Relaxed structures from a DFT study of a Ga dangling bond (backed by three As) near the interface of HfO2 on GaAs(110)

They can include metastable forms and reference structures, such as a clean host or a free molecule. Learned potentials proposed many of the starting structures, and made any amorphous part.

A reaction's end (As48Ga48H5Hf39O78, charge +1), relaxed in r2SCAN:
218
Lattice="11.3358 0 0 0 12.0234 0 -0.0142 0.5917 27.5038" pbc="T T T"
As 7.023 0.144 0.007
Ga 8.208 2.295 0.121
As 1.245 0.114 0.304
As 6.889 4.392 0.287
As 1.302 4.044 0.429
Ga 2.823 2.059 0.458
Ga 8.67 10.372 0.463
Ga 8.501 6.174 0.628
As 7.321 8.323 0.642
Ga 2.651 10.164 0.596
As 1.296 8.081 0.72
Ga 2.62 6.014 0.825
Ga 5.817 0.198 2.222
As 9.8 2.181 2.198
Ga 0.006 0.235 2.404
As 4.282 2.134 2.434
Ga 5.654 4.183 2.426
As 4.301 10.245 2.385
Ga 11.293 4.092 2.465
As 4.312 6.212 2.517
Ga 5.691 8.245 2.511
As 9.937 10.265 2.538
As 9.939 6.148 2.562
Ga 11.234 8.211 2.698
Ga 8.502 2.162 4.316
As 1.417 0.218 4.428
As 7.069 0.174 4.355
As 1.448 4.159 4.414
As 7.071 4.153 4.428
Ga 2.852 10.245 4.417
Ga 2.9 2.168 4.462
Ga 2.84 6.193 4.5
Ga 8.463 6.161 4.513
As 7.094 8.2 4.501
Ga 8.486 10.225 4.506
As 1.451 8.216 4.552
As 9.917 2.184 6.344
Ga 5.675 0.177 6.38
Ga 0.014 4.179 6.407
As 4.242 10.212 6.437
Ga 0.008 0.192 6.458
As 4.262 2.171 6.483
Ga 5.669 4.174 6.453
As 4.265 6.187 6.493
As 9.926 6.184 6.47
Ga 0.003 8.197 6.534
Ga 5.659 8.208 6.485
As 9.934 10.203 6.487
Ga 8.502 2.185 8.361
As 1.448 4.189 8.389
As 7.105 12.186 8.37
As 1.399 0.182 8.491
Ga 2.833 2.167 8.482
As 7.079 4.182 8.454
Ga 2.855 6.192 8.507
Ga 8.497 6.189 8.467
As 1.437 8.185 8.513
As 7.084 8.205 8.478
Ga 2.824 10.214 8.456
Ga 8.531 10.189 8.503
As 9.964 2.203 10.339
Ga 5.665 12.19 10.347
Ga 0.051 4.199 10.373
Ga 5.62 4.177 10.446
As 4.232 2.155 10.491
As 4.254 6.207 10.531
As 9.922 6.174 10.457
Ga 0.043 8.144 10.532
Ga 5.639 8.235 10.464
As 4.193 10.218 10.475
As 9.985 10.16 10.511
Ga 0.01 12.208 10.542
As 7.266 12.183 12.216
Ga 8.485 2.274 12.256
As 1.513 4.168 12.338
As 7.024 4.192 12.441
Ga 8.376 6.214 12.362
As 7.015 8.229 12.467
Ga 8.559 10.12 12.499
Ga 2.733 10.207 12.501
Ga 2.901 2.131 12.59
As 1.45 8.114 12.57
As 1.362 12.23 12.635
Ga 2.961 6.141 12.657
Ga 5.657 12.1 13.935
As 10.008 2.325 14.211
Ga 11.312 4.485 14.152
As 9.669 6.238 14.408
Ga 11.173 8.195 14.412
As 4.143 10.228 14.427
Ga 5.686 4.159 14.522
Ga 5.642 8.248 14.522
As 4.332 2.065 14.58
Ga 11.127 12.216 14.614
As 9.785 10.19 14.685
As 4.293 6.181 14.765
H 8.949 2.373 15.293
O 1.143 5.025 15.444
O 6.475 11.678 15.602
H 6.584 8.481 15.747
O 7.026 4.131 15.956
O 0.409 8.017 16.316
O 0.094 0.72 16.511
Hf 4.384 11.939 16.622
Hf 8.335 5.615 16.721
Hf 1.57 6.255 16.809
O 8.67 7.897 17.209
O 9.083 3.829 17.301
Hf 10.246 9.069 17.319
O 6.537 6.311 17.429
Hf 7.257 11.629 17.372
O 3.096 1.197 17.484
O 5.871 1.207 17.472
O 2.738 10.761 17.477
Hf 10.404 2.334 17.605
Hf 6.936 2.878 17.614
O 3.247 7.497 17.622
O 8.545 1.322 17.671
O 2.898 4.926 17.705
O 5.396 10.53 17.821
O 8.996 10.667 17.817
O 5.104 3.79 17.862
Hf 4.644 5.952 17.996
O 0.254 5.552 18.059
Hf 1.307 12.206 18.056
O 1.087 2.486 18.194
Hf 3.215 3.036 18.375
Hf 3.701 9.3 18.458
O 8.721 5.95 18.742
O 0.074 10.441 18.686
Hf 7.435 7.57 18.916
O 10.818 0.965 19.126
O 10.625 7.949 19.057
O 5.285 7.776 19.24
O 7.279 11.82 19.489
Hf 10.549 5.935 19.639
Hf 9.349 11.707 19.596
O 7.172 3.224 19.663
O 10.43 3.5 19.691
O 2.154 9.054 19.849
O 7.697 9.286 19.861
O 1.935 0.705 19.991
O 2.26 3.762 20.049
O 4.933 5.239 19.982
O 4.345 2.155 20.051
O 4.178 10.382 20.207
Hf 0.719 2.434 20.422
Hf 0.165 9.163 20.363
Hf 6.261 10.48 20.561
O 7.266 6.84 20.833
Hf 8.789 3.405 20.937
O 8.962 1.266 20.987
Hf 5.545 3.464 20.954
O 0.671 6.381 21.051
O 10.14 10.614 21.092
Hf 3.502 0.593 21.229
O 9.407 5.298 21.244
Hf 5.274 6.813 21.252
O 3.3 7.077 21.468
Hf 2.273 5.181 21.553
O 5.433 12.105 21.569
O 10.047 8.045 21.693
Hf 3.12 9.167 21.717
O 5.286 8.85 21.877
O 0.219 1.284 22.096
O 0.967 3.669 22.139
O 7.215 4.323 22.133
O 4.126 4.298 22.237
O 1.144 8.926 22.225
O 7.534 10.854 22.308
O 3.045 11.064 22.544
Hf 8.19 6.275 22.586
O 3.031 1.808 22.693
O 5.918 2.285 22.746
Hf 9.221 9.587 22.745
Hf 9.723 0.916 22.866
O 9.34 3.004 22.867
Hf 0.215 7.254 23.067
O 5.896 6.538 23.179
Hf 6.342 12.241 23.314
O 1.79 5.897 23.384
O 7.758 8.297 23.362
O 10.006 6.063 23.631
Hf 1.002 2.401 23.774
O 10.043 11.157 23.804
Hf 5.821 8.675 23.896
O 7.938 1.128 24.04
Hf 4.247 3.126 23.953
Hf 7.615 3.179 24.021
O 3.518 8.927 23.977
O 10.286 8.615 24.185
O 5.523 10.659 24.268
O 7.821 5.333 24.487
Hf 3.378 11.269 24.543
O 10.755 1.456 24.625
O 1.762 12.433 24.678
O 4.663 0.982 24.758
O 4.029 5.088 24.757
O 2.466 3.232 24.866
O 0.205 4.219 24.894
O 5.933 3.549 25.032
Hf 5.843 5.712 25.208
O 0.907 7.283 25.177
Hf 2.043 5.259 25.296
O 0.998 9.892 25.327
Hf 9.837 5.086 25.384
Hf -0.013 11.669 25.414
O 5.656 7.654 25.546
H 5.108 0.998 25.64
Hf 2.566 8.517 25.719
O 8.823 3.372 25.786
Hf 10.744 8.576 26.094
O 3.439 10.314 26.329
O 3.131 6.745 26.443
O 9.748 6.794 26.562
O 10.018 10.433 26.595
H 3.889 2.63 26.824
H 6.399 8.883 26.956

A reaction's end (As48Ga48H5Hf39O78, charge +1), relaxed in r2SCAN:
218
Lattice="11.3358 0 0 0 12.0234 0 -0.0142 0.5917 27.5038" pbc="T T T"
Ga 8.218 2.272 0.095
As 1.219 0.055 0.329
As 6.891 4.366 0.273
As 1.24 4.111 0.446
Ga 8.701 10.36 0.466
Ga 8.498 6.157 0.608
As 7.333 8.314 0.634
Ga 2.687 10.125 0.586
As 1.279 8.087 0.719
Ga 2.631 6.055 0.813
Ga 2.474 2.074 0.86
Ga 5.865 0.148 2.185
As 9.797 2.181 2.207
As 4.324 2.122 2.43
Ga 5.672 4.215 2.406
As 4.312 10.235 2.386
Ga 11.308 0.222 2.456
Ga 11.248 4.113 2.525
As 4.31 6.219 2.516
Ga 5.711 8.239 2.503
As 9.916 6.164 2.566
As 9.939 10.238 2.556
Ga 11.256 8.202 2.709
Ga 8.502 2.159 4.322
As 1.423 0.21 4.444
As 7.064 0.176 4.352
As 7.065 4.148 4.425
As 1.453 4.165 4.427
Ga 2.863 10.238 4.422
Ga 2.894 2.167 4.478
Ga 2.851 6.197 4.509
Ga 8.453 6.163 4.522
As 7.089 8.201 4.507
Ga 8.482 10.224 4.517
As 1.459 8.212 4.566
As 9.916 2.185 6.348
Ga 5.678 0.173 6.384
Ga 0.014 4.178 6.422
As 4.243 10.212 6.442
Ga 0.006 0.193 6.475
As 4.269 2.172 6.484
Ga 5.673 4.178 6.458
As 4.271 6.188 6.5
As 9.925 6.183 6.472
Ga 0.003 8.197 6.543
Ga 5.661 8.21 6.493
As 9.933 10.204 6.492
Ga 8.504 2.186 8.368
As 1.45 4.192 8.396
As 7.107 12.188 8.37
As 1.4 0.184 8.499
Ga 2.831 2.168 8.485
As 7.083 4.183 8.456
Ga 2.856 6.196 8.514
Ga 8.5 6.191 8.473
As 1.436 8.187 8.518
As 7.087 8.207 8.482
Ga 2.823 10.215 8.462
Ga 8.534 10.191 8.512
As 9.967 2.206 10.341
Ga 5.666 12.193 10.348
Ga 0.053 4.202 10.381
Ga 5.621 4.181 10.449
As 4.234 2.158 10.488
As 4.255 6.211 10.532
As 9.924 6.177 10.459
Ga 0.044 8.147 10.54
Ga 5.64 8.239 10.468
As 4.194 10.221 10.475
As 9.988 10.164 10.515
Ga 0.011 12.212 10.554
As 7.27 12.188 12.209
Ga 8.486 2.28 12.258
As 1.516 4.173 12.339
As 7.024 4.197 12.44
Ga 8.377 6.218 12.365
As 7.018 8.234 12.466
Ga 8.561 10.127 12.504
Ga 2.732 10.214 12.502
Ga 2.902 2.136 12.59
As 1.453 8.119 12.571
As 1.361 12.235 12.642
Ga 2.962 6.146 12.661
Ga 5.665 12.109 13.933
As 10.007 2.335 14.207
Ga 11.314 4.492 14.154
As 9.669 6.244 14.408
Ga 11.174 8.199 14.414
As 4.151 10.235 14.416
Ga 5.689 4.167 14.525
Ga 5.644 8.254 14.52
As 4.336 2.072 14.572
Ga 11.121 12.228 14.627
As 9.788 10.195 14.682
As 4.295 6.189 14.76
H 8.952 2.389 15.291
O 1.152 5.045 15.432
O 6.49 11.689 15.591
H 6.592 8.484 15.738
O 7.027 4.137 15.95
O 0.411 8.022 16.31
O 0.088 0.731 16.512
Hf 4.379 11.942 16.615
Hf 8.335 5.624 16.727
Hf 1.573 6.261 16.813
O 8.671 7.906 17.208
O 9.076 3.832 17.304
Hf 10.25 9.076 17.32
O 6.539 6.316 17.428
Hf 7.245 11.626 17.374
O 3.094 1.202 17.474
O 5.868 1.209 17.463
O 2.74 10.765 17.477
Hf 10.403 2.343 17.635
Hf 6.938 2.878 17.609
O 3.246 7.504 17.627
O 8.545 1.321 17.686
O 2.9 4.929 17.7
O 5.387 10.526 17.781
O 8.988 10.667 17.811
O 5.107 3.794 17.858
O 0.252 5.546 18.049
Hf 4.645 5.959 17.998
Hf 1.306 12.207 18.056
O 1.093 2.48 18.201
Hf 3.218 3.036 18.374
Hf 3.713 9.311 18.467
O 8.727 5.964 18.74
O 0.075 10.439 18.674
Hf 7.436 7.587 18.919
O 10.641 7.953 19.05
O 10.823 0.955 19.134
O 5.29 7.78 19.233
O 7.265 11.812 19.487
O 7.176 3.234 19.65
Hf 10.557 5.945 19.634
Hf 9.34 11.709 19.59
O 10.437 3.482 19.68
O 2.161 9.078 19.857
O 7.707 9.289 19.886
O 1.939 0.686 19.988
O 4.351 2.15 20.042
O 2.263 3.761 20.048
O 4.92 5.246 19.976
O 4.204 10.387 20.214
Hf 0.733 2.423 20.438
Hf 0.171 9.171 20.362
Hf 6.285 10.494 20.628
O 7.263 6.832 20.822
Hf 8.793 3.404 20.923
Hf 5.545 3.468 20.94
O 8.949 1.266 20.974
O 0.677 6.389 21.048
O 10.138 10.613 21.082
Hf 3.503 0.593 21.234
O 9.421 5.294 21.227
Hf 5.271 6.817 21.246
Hf 2.278 5.173 21.547
O 3.297 7.077 21.454
O 5.435 12.111 21.613
O 10.048 8.04 21.68
Hf 3.128 9.173 21.729
O 5.294 8.842 21.879
O 0.188 1.29 22.097
O 0.93 3.696 22.135
O 7.229 4.343 22.112
O 4.118 4.281 22.232
O 1.144 8.928 22.23
O 7.537 10.852 22.336
O 2.906 1.87 22.595
Hf 8.194 6.267 22.568
O 3.057 11.066 22.563
O 5.947 2.321 22.698
Hf 9.2 9.581 22.725
Hf 9.686 0.913 22.857
O 9.336 3.003 22.857
Hf 0.212 7.253 23.052
O 5.883 6.51 23.171
O 7.753 8.269 23.341
O 1.801 5.899 23.382
Hf 6.276 12.27 23.4
O 10.013 6.048 23.614
Hf 0.989 2.405 23.765
O 10.047 11.147 23.788
Hf 4.24 3.045 23.921
Hf 5.818 8.655 23.905
O 3.534 8.845 23.947
O 7.926 1.142 24.045
Hf 7.601 3.185 23.991
O 10.258 8.603 24.177
O 5.554 10.604 24.312
O 4.598 0.949 24.479
O 7.826 5.323 24.476
Hf 3.432 11.362 24.546
O 10.738 1.452 24.618
O 1.737 12.427 24.685
O 4.018 5.046 24.767
O 2.48 3.175 24.918
O 0.22 4.21 24.898
O 5.923 3.529 25.011
Hf 5.833 5.691 25.168
O 0.886 7.27 25.172
Hf 2.054 5.249 25.27
O 0.968 9.862 25.33
Hf 9.837 5.076 25.363
Hf 11.301 11.656 25.369
O 5.669 7.621 25.556
Hf 2.559 8.533 25.665
O 8.826 3.372 25.786
Hf 10.734 8.563 26.074
O 3.419 10.31 26.323
O 3.1 6.752 26.436
H 3.988 2.087 26.611
O 9.745 6.766 26.562
O 10.019 10.431 26.595
H 4.555 2.469 26.918
H 6.407 8.884 26.95
As 7.052 0.698 27.488

A reaction's end (As48Ga48H5Hf39O78, charge +1), relaxed in r2SCAN:
218
Lattice="11.3358 0 0 0 12.0234 0 -0.0142 0.5917 27.5038" pbc="T T T"
Ga 8.237 2.274 0.132
As 1.247 0.145 0.286
As 6.926 4.38 0.287
Ga 2.781 2.11 0.479
As 1.269 4.104 0.461
Ga 8.679 10.407 0.486
Ga 8.487 6.203 0.647
Ga 2.648 10.184 0.573
As 1.246 8.132 0.709
As 7.32 8.355 0.656
Ga 2.587 6.094 0.809
Ga 5.834 0.206 2.196
As 9.81 2.199 2.211
Ga 0.021 0.26 2.405
As 4.287 2.148 2.415
Ga 5.643 4.208 2.412
As 4.293 10.268 2.37
Ga 11.272 4.124 2.502
As 4.301 6.239 2.492
Ga 5.684 8.27 2.511
As 9.929 6.18 2.577
As 9.948 10.291 2.554
Ga 11.234 8.24 2.708
Ga 8.494 2.18 4.315
As 1.423 0.235 4.43
As 7.057 0.196 4.35
As 1.452 4.18 4.423
As 7.062 4.175 4.417
Ga 2.856 10.263 4.411
Ga 2.901 2.185 4.453
Ga 2.845 6.213 4.492
Ga 8.45 6.186 4.52
As 7.088 8.228 4.502
Ga 8.482 10.254 4.508
As 1.456 8.233 4.553
As 9.913 2.203 6.341
Ga 5.672 0.194 6.38
Ga 0.012 4.196 6.411
Ga 5.668 4.192 6.449
As 4.24 10.229 6.434
Ga 0.005 0.211 6.456
As 4.261 2.19 6.476
As 4.268 6.206 6.487
As 9.922 6.201 6.471
Ga 0.002 8.214 6.532
Ga 5.659 8.229 6.487
As 9.932 10.221 6.487
Ga 8.501 2.2 8.36
As 1.446 4.204 8.391
As 7.104 12.201 8.366
As 1.397 0.197 8.489
Ga 2.831 2.182 8.476
As 7.079 4.196 8.45
Ga 2.854 6.207 8.502
Ga 8.496 6.204 8.469
As 1.434 8.199 8.511
As 7.084 8.22 8.48
Ga 2.82 10.228 8.451
Ga 8.531 10.204 8.504
As 9.962 2.215 10.337
Ga 5.664 12.201 10.342
Ga 0.05 4.21 10.375
Ga 5.62 4.188 10.443
As 4.231 2.166 10.485
As 4.254 6.219 10.524
As 9.92 6.185 10.459
Ga 0.041 8.154 10.531
Ga 5.639 8.246 10.465
As 4.192 10.228 10.469
As 9.985 10.171 10.512
Ga 0.008 12.22 10.541
As 7.268 12.189 12.208
Ga 8.481 2.284 12.253
As 1.512 4.176 12.337
As 7.019 4.202 12.441
Ga 8.376 6.221 12.365
As 7.015 8.236 12.47
Ga 8.56 10.126 12.501
Ga 2.73 10.216 12.492
Ga 2.901 2.14 12.585
As 1.452 8.12 12.564
As 1.361 12.239 12.632
Ga 2.962 6.148 12.65
Ga 5.66 12.109 13.925
As 10.002 2.327 14.206
Ga 11.311 4.483 14.155
As 9.668 6.238 14.412
Ga 11.18 8.191 14.409
As 4.145 10.234 14.412
Ga 5.685 4.166 14.527
Ga 5.637 8.251 14.523
As 4.333 2.07 14.573
Ga 11.127 12.224 14.612
As 9.796 10.189 14.683
As 4.283 6.187 14.762
H 8.949 2.375 15.295
O 1.144 5.013 15.449
O 6.482 11.685 15.59
H 6.578 8.477 15.751
O 7.025 4.132 15.959
O 0.418 8.006 16.311
O 0.097 0.736 16.506
Hf 4.384 11.936 16.604
Hf 8.338 5.612 16.731
Hf 1.585 6.246 16.807
O 8.677 7.887 17.217
O 9.072 3.819 17.311
Hf 10.253 9.059 17.314
Hf 7.245 11.616 17.368
O 3.106 1.196 17.475
O 5.876 1.205 17.465
O 6.543 6.299 17.452
O 2.738 10.757 17.472
Hf 10.413 2.339 17.623
Hf 6.941 2.874 17.618
O 3.257 7.495 17.638
O 8.558 1.307 17.701
O 2.909 4.92 17.711
O 5.387 10.517 17.779
O 8.98 10.642 17.8
O 5.117 3.796 17.873
Hf 4.647 5.951 18.025
Hf 1.315 12.207 18.043
O 0.274 5.542 18.063
O 1.108 2.487 18.2
Hf 3.236 3.029 18.381
Hf 3.712 9.307 18.462
O 8.746 5.95 18.749
O 0.058 10.443 18.677
Hf 7.449 7.562 18.932
O 10.841 0.954 19.122
O 10.662 7.946 19.055
O 5.297 7.764 19.253
O 7.272 11.779 19.48
Hf 10.58 5.943 19.643
Hf 9.357 11.699 19.562
O 7.161 3.233 19.668
O 10.446 3.474 19.671
O 2.156 9.079 19.857
O 7.726 9.255 19.912
O 1.951 0.678 19.97
O 4.883 5.227 20.023
O 4.375 2.14 20.053
O 2.298 3.746 20.072
O 4.206 10.376 20.21
Hf 0.746 2.42 20.418
Hf 0.17 9.179 20.364
Hf 6.294 10.468 20.619
O 7.257 6.792 20.833
O 8.949 1.249 20.942
Hf 8.801 3.385 20.906
Hf 5.549 3.457 20.979
O 0.692 6.347 21.085
O 10.133 10.617 21.087
Hf 3.522 0.554 21.2
O 9.437 5.276 21.225
Hf 5.271 6.812 21.265
O 3.294 7.066 21.457
Hf 2.304 5.152 21.582
O 5.442 12.071 21.613
O 10.051 8.017 21.676
Hf 3.125 9.16 21.73
O 5.292 8.83 21.886
O 0.199 1.267 22.062
O 0.92 3.693 22.124
O 7.252 4.329 22.138
O 1.14 8.917 22.231
O 7.545 10.839 22.333
O 4.142 4.271 22.351
O 2.933 1.821 22.575
Hf 8.228 6.243 22.556
O 3.054 11.052 22.554
O 5.968 2.271 22.68
Hf 9.191 9.558 22.722
Hf 9.697 0.862 22.815
O 9.359 2.965 22.822
Hf 0.216 7.241 23.061
O 5.802 6.479 23.222
O 7.726 8.24 23.316
O 1.874 5.913 23.429
Hf 6.302 12.235 23.387
O 10.03 6.023 23.618
Hf 0.965 2.387 23.72
O 10.041 11.126 23.783
Hf 4.252 2.918 23.935
Hf 5.796 8.642 23.921
O 7.95 1.113 24.029
Hf 7.663 3.146 23.996
O 3.534 8.843 23.951
O 10.228 8.584 24.172
O 5.557 10.591 24.314
O 4.622 0.93 24.494
O 7.862 5.34 24.484
Hf 3.421 11.363 24.537
O 10.719 1.445 24.582
O 2.442 3.289 24.732
O 1.737 12.449 24.666
O 5.951 3.559 24.919
O 0.174 4.22 24.932
Hf 5.96 5.702 25.207
O 0.822 7.264 25.17
Hf 1.92 5.277 25.336
O 0.917 9.879 25.297
O 4.051 4.882 25.385
Hf 9.814 5.11 25.409
Hf 11.292 11.684 25.389
O 5.719 7.608 25.583
Hf 2.499 8.573 25.655
O 8.828 3.375 25.778
H 4.105 4.208 26.118
Hf 10.683 8.601 26.081
O 3.391 10.33 26.302
O 3.026 6.835 26.421
O 9.705 6.816 26.575
O 9.99 10.467 26.59
H 3.843 2.818 26.799
H 6.401 8.931 26.968
As 7.025 0.736 27.493

A reaction's end (As48Ga48H5Hf39O78, charge +1), relaxed in r2SCAN:
218
Lattice="11.3358 0 0 0 12.0234 0 -0.0142 0.5917 27.5038" pbc="T T T"
Ga 8.217 2.272 0.092
As 1.222 0.056 0.325
As 6.891 4.367 0.272
As 1.238 4.112 0.446
Ga 8.702 10.361 0.465
Ga 8.497 6.157 0.607
As 7.333 8.315 0.633
Ga 2.687 10.125 0.585
As 1.278 8.087 0.718
Ga 2.63 6.056 0.812
Ga 2.474 2.076 0.857
Ga 5.865 0.149 2.183
As 9.797 2.181 2.205
As 4.323 2.123 2.429
Ga 5.672 4.215 2.405
As 4.312 10.235 2.385
Ga 11.31 0.223 2.453
Ga 11.247 4.113 2.525
As 4.31 6.22 2.514
Ga 5.711 8.24 2.501
As 9.916 6.165 2.565
As 9.941 10.239 2.554
Ga 11.256 8.202 2.708
Ga 8.502 2.159 4.32
As 1.423 0.211 4.443
As 7.064 0.177 4.351
As 7.065 4.149 4.424
As 1.453 4.166 4.426
Ga 2.863 10.239 4.42
Ga 2.895 2.168 4.477
Ga 2.851 6.197 4.508
Ga 8.453 6.164 4.521
As 7.09 8.202 4.506
Ga 8.483 10.225 4.515
As 1.459 8.213 4.565
As 9.916 2.186 6.346
Ga 5.678 0.174 6.383
Ga 0.014 4.18 6.42
As 4.243 10.213 6.441
Ga 0.006 0.194 6.474
As 4.269 2.173 6.483
Ga 5.673 4.179 6.457
As 4.271 6.189 6.498
As 9.925 6.184 6.47
Ga 0.002 8.198 6.541
Ga 5.661 8.212 6.492
As 9.933 10.206 6.491
Ga 8.504 2.187 8.367
As 1.45 4.192 8.394
As 7.107 12.189 8.368
As 1.399 0.185 8.498
Ga 2.831 2.169 8.484
As 7.082 4.184 8.454
Ga 2.856 6.197 8.513
Ga 8.499 6.192 8.472
As 1.436 8.188 8.517
As 7.087 8.208 8.48
Ga 2.822 10.216 8.46
Ga 8.534 10.192 8.51
As 9.966 2.207 10.339
Ga 5.666 12.194 10.347
Ga 0.052 4.203 10.379
Ga 5.621 4.182 10.448
As 4.234 2.159 10.487
As 4.255 6.212 10.53
As 9.924 6.177 10.458
Ga 0.044 8.147 10.539
Ga 5.639 8.239 10.466
As 4.194 10.222 10.474
As 9.988 10.164 10.513
Ga 0.01 12.213 10.553
As 7.269 12.189 12.208
Ga 8.486 2.281 12.257
As 1.515 4.173 12.338
As 7.024 4.198 12.438
Ga 8.377 6.219 12.364
As 7.018 8.234 12.464
Ga 8.56 10.127 12.502
Ga 2.732 10.214 12.501
Ga 2.901 2.136 12.589
As 1.452 8.119 12.57
As 1.361 12.236 12.641
Ga 2.962 6.146 12.659
Ga 5.664 12.109 13.931
As 10.005 2.334 14.207
Ga 11.313 4.492 14.153
As 9.669 6.244 14.407
Ga 11.174 8.198 14.413
As 4.15 10.235 14.415
Ga 5.688 4.167 14.524
Ga 5.643 8.254 14.518
As 4.336 2.072 14.571
Ga 11.121 12.228 14.625
As 9.788 10.195 14.68
As 4.294 6.189 14.758
H 8.949 2.386 15.29
O 1.151 5.044 15.431
O 6.49 11.69 15.589
H 6.591 8.484 15.738
O 7.027 4.137 15.949
O 0.41 8.022 16.308
O 0.088 0.731 16.511
Hf 4.378 11.942 16.613
Hf 8.335 5.624 16.726
Hf 1.573 6.261 16.811
O 8.671 7.905 17.207
O 9.076 3.831 17.302
Hf 10.25 9.075 17.318
O 6.538 6.315 17.427
Hf 7.244 11.625 17.372
O 3.094 1.202 17.472
O 5.868 1.208 17.461
O 2.74 10.765 17.475
Hf 10.403 2.343 17.633
Hf 6.937 2.878 17.608
O 3.246 7.504 17.626
O 8.545 1.321 17.687
O 2.9 4.928 17.699
O 5.386 10.526 17.778
O 8.987 10.666 17.81
O 5.107 3.794 17.857
O 0.252 5.547 18.049
Hf 4.645 5.958 17.998
Hf 1.306 12.207 18.054
O 1.093 2.48 18.2
Hf 3.218 3.036 18.373
Hf 3.713 9.311 18.465
O 8.727 5.964 18.738
O 0.074 10.439 18.672
Hf 7.436 7.586 18.919
O 10.64 7.953 19.048
O 10.824 0.955 19.132
O 5.29 7.779 19.232
O 7.264 11.811 19.485
O 7.175 3.235 19.649
Hf 10.557 5.946 19.633
Hf 9.339 11.709 19.587
O 10.437 3.482 19.677
O 2.16 9.078 19.855
O 7.707 9.288 19.886
O 1.94 0.686 19.986
O 4.352 2.15 20.041
O 2.263 3.761 20.047
O 4.919 5.245 19.976
O 4.205 10.387 20.212
Hf 0.733 2.422 20.436
Hf 0.171 9.172 20.36
Hf 6.285 10.494 20.628
O 7.263 6.831 20.82
Hf 8.792 3.404 20.92
Hf 5.545 3.468 20.94
O 8.948 1.266 20.972
O 0.678 6.388 21.047
O 10.137 10.614 21.08
Hf 3.503 0.593 21.232
O 9.421 5.294 21.226
Hf 5.271 6.817 21.244
Hf 2.279 5.172 21.546
O 3.297 7.077 21.453
O 5.434 12.11 21.613
O 10.048 8.039 21.678
Hf 3.127 9.173 21.727
O 5.294 8.842 21.877
O 0.188 1.289 22.095
O 0.93 3.695 22.134
O 7.229 4.342 22.111
O 4.117 4.28 22.232
O 1.143 8.928 22.228
O 7.537 10.852 22.336
O 2.907 1.869 22.595
Hf 8.194 6.266 22.566
O 3.058 11.066 22.561
O 5.946 2.32 22.698
Hf 9.199 9.58 22.723
Hf 9.686 0.912 22.854
O 9.336 3.002 22.854
Hf 0.212 7.252 23.05
O 5.882 6.51 23.17
O 7.753 8.268 23.339
O 1.802 5.899 23.381
Hf 6.275 12.271 23.4
O 10.013 6.048 23.612
Hf 0.989 2.405 23.763
O 10.047 11.146 23.785
Hf 4.239 3.044 23.922
Hf 5.818 8.656 23.903
O 3.534 8.846 23.946
O 7.926 1.141 24.043
Hf 7.602 3.184 23.989
O 10.258 8.603 24.175
O 5.554 10.604 24.311
O 4.598 0.949 24.483
O 7.826 5.323 24.474
Hf 3.431 11.362 24.545
O 10.738 1.451 24.615
O 1.736 12.427 24.682
O 4.018 5.045 24.769
O 2.478 3.175 24.915
O 0.219 4.21 24.897
O 5.925 3.53 25.008
Hf 5.833 5.691 25.166
O 0.885 7.269 25.17
Hf 2.053 5.248 25.269
O 0.968 9.862 25.328
Hf 9.836 5.077 25.362
Hf 11.3 11.655 25.366
O 5.668 7.622 25.554
Hf 2.559 8.532 25.663
O 8.826 3.372 25.784
Hf 10.733 8.563 26.072
O 3.42 10.309 26.322
O 3.099 6.752 26.435
H 4.081 2.065 26.634
O 9.745 6.767 26.561
O 10.019 10.43 26.593
H 4.537 2.596 26.899
H 6.407 8.887 26.949
As 7.053 0.697 27.485
